Relaxed crystal structures

La2AlMoO6 (P21/c), relaxed in r2SCAN:
{"group": "P2_1/c", "cell": {"a": 5.564, "b": 5.555, "c": 9.595, "beta": 125.04}, "sites": [["La", "4e", 0.2432, 0.0298, 0.7495], ["Al", "2a", 0, 0, 0], ["Mo", "2d", 0.5, 0, 0.5], ["O", "4e", 0.1624, 0.2272, 0.4588], ["O", "4e", 0.2297, 0.706, 0.4602], ["O", "4e", 0.3124, 0.0144, 0.2374]]}

LaTiOsO6 (F-43m), relaxed in r2SCAN:
{"group": "F-43m", "cell": {"a": 7.709}, "sites": [["La", "4c", 0.25, 0.25, 0.25], ["Ti", "4b", 0.5, 0.5, 0.5], ["Os", "4a", 0, 0, 0], ["O", "24f", 0.2496, 0, 0]]}

LaTiOsO6 (P42/m), relaxed in r2SCAN:
{"group": "P4_2/m", "cell": {"a": 5.475, "c": 7.748}, "sites": [["La", "2e", 0, 0, 0.25], ["Ti", "2c", 0, 0.5, 0], ["Os", "2d", 0, 0.5, 0.5], ["O", "4i", 0, 0.5, 0.2505], ["O", "4j", 0.2246, 0.2235, 0], ["O", "4j", 0.757, 0.2424, 0]]}

LaTiRuO6 (P42/m), relaxed in r2SCAN:
{"group": "P4_2/m", "cell": {"a": 5.451, "c": 7.745}, "sites": [["La", "2e", 0, 0, 0.25], ["Ti", "2c", 0, 0.5, 0], ["Ru", "2d", 0, 0.5, 0.5], ["O", "4i", 0, 0.5, 0.251], ["O", "4j", 0.2171, 0.2165, 0], ["O", "4j", 0.7486, 0.25, 0]]}
